Relaxed structures from a DFT study of these cases:
- H2 adsorbed on amorphous HfO2 with 6.7 OH per nm², carrying the product of O-H* + RuCp2 → O-Ru(C5H5)* + CpH
- the reaction Ru(C5H5)* + H2 → RuH(C5H5)* + H* (with that H on an atom that held the fragment) on amorphous HfO2 with 6.7 OH per nm², carrying the product of O-H* + RuCp2 → O-Ru(C5H5)* + CpH
- the reaction Ru(C5H5)* + H2 → RuH* + CpH on amorphous HfO2 with 6.7 OH per nm², carrying the product of O-H* + RuCp2 → O-Ru(C5H5)* + CpH

They can include metastable forms and reference structures, such as a clean host or a free molecule. Learned potentials proposed many of the starting structures, and made any amorphous part.

A slab (H14Hf28O63Ru), relaxed in r2SCAN+rVV10 with the first 49 atoms held:
106
Lattice="11.0452 0 0 -0.3012 10.8186 0 0 0 30" pbc="T T F"
H 3.936 6.808 6
O 4.146 7.474 6.655
H 0.503 1.544 7.021
H 2.618 3.776 7.006
O 1.034 0.885 7.479
O 1.971 3.436 7.627
H 6.892 8.544 7.691
O 1.544 9.102 7.87
O 9.528 8.735 8.066
Hf 3.057 7.979 8.209
H 4.377 10.627 8.22
O 2.018 6.307 8.3
O 4.565 9.685 8.312
O 6.901 8.256 8.61
Hf -0.088 9.996 8.558
O 10.165 4.413 8.75
Hf 2.333 1.742 8.914
O 4.261 1.958 8.916
Hf 1.026 4.792 8.981
H 6.879 6.044 8.958
O 9.872 0.572 9.287
O 6.962 5.309 9.578
O 7.57 2.533 9.751
Hf 8.725 8.243 9.782
O 1.72 0.124 9.932
Hf 5.617 9.168 10.042
O 1.548 3.061 10.13
Hf 8.717 4.309 10.109
O 3.958 7.954 10.117
Hf 5.618 2.347 10.356
O 9.403 6.454 10.39
O 10.53 9.066 10.431
O 5.564 0.263 10.567
Hf 8.797 1.012 10.78
O 7.66 9.826 10.836
O 0.983 5.385 10.872
O 5.046 4.194 10.951
O 6.887 7.56 10.973
O 9.74 2.813 11.216
Hf 6.206 5.764 11.69
O 1.466 8.172 11.661
Hf 0.732 10.249 11.7
Hf -0.152 6.857 11.828
Hf 0.517 3.438 11.92
O 7.726 4.499 11.956
O 4.279 2.08 12.061
O 6.846 1.814 12.203
Hf 3.387 7.977 12.179
O 5.192 9.052 12.168
O 9.968 0.161 12.258
O 0.988 1.487 12.34
O 4.184 6.125 12.339
O 2.798 10.181 12.541
Hf 5.139 0.292 12.639
O 10.285 5.047 12.645
Hf 7.411 8.731 12.73
Hf 4.017 3.968 12.786
O 9.434 8.109 12.795
O 2.063 3.926 13.138
O 5.811 4.311 13.5
O 6.822 6.9 13.451
O 6.693 10.478 13.507
Hf 7.504 3.15 13.568
O 0.472 9.912 13.733
O 0.412 6.87 13.947
Hf 10.807 1.07 13.994
O 8.874 1.739 14.223
O 3.032 8.114 14.249
O -0.065 3.16 14.254
O 4.447 0.148 14.524
H 5.65 5.146 14.611
Hf 10.227 5.152 14.644
Hf 10.203 8.606 14.759
O 7.976 8.802 14.831
Hf 2.277 10.109 14.767
O 8.26 4.646 15.017
O 3.186 5.192 15.008
Hf 7.947 0.164 15.145
O 1.582 1.225 15.066
O 6.599 1.976 15.083
O 3.897 2.845 15.054
Hf 1.879 3.331 15.138
Hf 1.973 6.798 15.393
Hf 7.416 6.8 15.373
O 9.652 10.538 15.395
O 5.749 5.529 15.553
O 9.453 6.86 15.626
O 0.755 5.069 15.854
O 1.02 8.622 15.88
Hf 4.931 1.386 16.109
Ru 6.723 3.641 16.503
O 6.226 10.739 16.64
Hf 4.292 4.596 16.736
O 3.124 10.746 16.714
O 6.466 7.79 16.862
H 6.122 9.806 16.912
H 5.549 7.526 17.004
O 2.425 3.561 17.2
O 3.177 6.477 17.194
H 7.488 2.602 17.407
H 2.825 0.014 17.461
O 5.047 2.836 17.484
H 1.743 4.112 17.6
O 5.95 5.082 18.015
H 3.11 6.952 18.026
H 6.348 5.959 18.057

A slab (H14Hf28O63Ru), relaxed in r2SCAN+rVV10 with the first 49 atoms held:
106
Lattice="11.0452 0 0 -0.3012 10.8186 0 0 0 30" pbc="T T F"
H 3.936 6.808 6
O 4.146 7.474 6.655
H 0.503 1.544 7.021
H 2.618 3.776 7.006
O 1.034 0.885 7.479
O 1.971 3.436 7.627
H 6.892 8.544 7.691
O 1.544 9.102 7.87
O 9.528 8.735 8.066
Hf 3.057 7.979 8.209
H 4.377 10.627 8.22
O 2.018 6.307 8.3
O 4.565 9.685 8.312
O 6.901 8.256 8.61
Hf -0.088 9.996 8.558
O 10.165 4.413 8.75
Hf 2.333 1.742 8.914
O 4.261 1.958 8.916
Hf 1.026 4.792 8.981
H 6.879 6.044 8.958
O 9.872 0.572 9.287
O 6.962 5.309 9.578
O 7.57 2.533 9.751
Hf 8.725 8.243 9.782
O 1.72 0.124 9.932
Hf 5.617 9.168 10.042
O 1.548 3.061 10.13
Hf 8.717 4.309 10.109
O 3.958 7.954 10.117
Hf 5.618 2.347 10.356
O 9.403 6.454 10.39
O 10.53 9.066 10.431
O 5.564 0.263 10.567
Hf 8.797 1.012 10.78
O 7.66 9.826 10.836
O 0.983 5.385 10.872
O 5.046 4.194 10.951
O 6.887 7.56 10.973
O 9.74 2.813 11.216
Hf 6.206 5.764 11.69
O 1.466 8.172 11.661
Hf 0.732 10.249 11.7
Hf -0.152 6.857 11.828
Hf 0.517 3.438 11.92
O 7.726 4.499 11.956
O 4.279 2.08 12.061
O 6.846 1.814 12.203
Hf 3.387 7.977 12.179
O 5.192 9.052 12.168
O 10.012 0.168 12.228
O 4.193 6.122 12.346
O 1.025 1.502 12.351
O 2.796 10.181 12.545
Hf 5.157 0.29 12.647
O 10.284 5.041 12.627
Hf 7.4 8.721 12.747
Hf 4.007 3.935 12.831
O 9.424 8.108 12.802
O 2.07 4.027 13.132
Hf 7.588 3.109 13.549
O 6.784 6.91 13.501
O 6.71 10.474 13.508
O 5.84 4.411 13.585
O 0.471 9.907 13.73
O 0.405 6.871 13.936
Hf 10.826 1.058 13.99
O 8.894 1.696 14.169
O -0.029 3.149 14.217
O 3.04 8.109 14.237
H 5.791 4.906 14.45
O 4.472 0.054 14.532
Hf 10.277 5.147 14.62
O 3.885 2.748 14.787
Hf 10.203 8.606 14.763
O 7.981 8.824 14.847
Hf 2.278 10.075 14.762
O 6.541 1.872 14.942
O 8.354 4.581 14.935
O 1.578 1.218 15.086
Hf 1.924 3.299 15.109
O 3.33 5.216 15.07
Hf 7.945 0.161 15.176
Hf 1.991 6.783 15.374
Hf 7.422 6.836 15.43
O 9.666 10.541 15.405
O 9.456 6.841 15.624
O 0.825 5.026 15.807
O 1.026 8.613 15.856
Hf 4.873 1.402 16.035
O 6.056 5.394 15.99
Ru 6.983 3.48 16.17
O 6.166 10.775 16.631
O 3.093 10.808 16.71
H 7.999 2.399 16.788
Hf 4.322 4.782 16.885
O 6.565 7.905 16.898
H 6.043 9.84 16.899
O 2.573 3.453 17.14
O 2.967 6.536 17.183
O 5.243 2.97 17.276
H 2.759 0.132 17.418
H 6.033 7.415 17.539
H 1.882 3.851 17.682
H 3.037 6.982 18.031
O 4.815 5.595 18.646
H 5.428 5.114 19.208
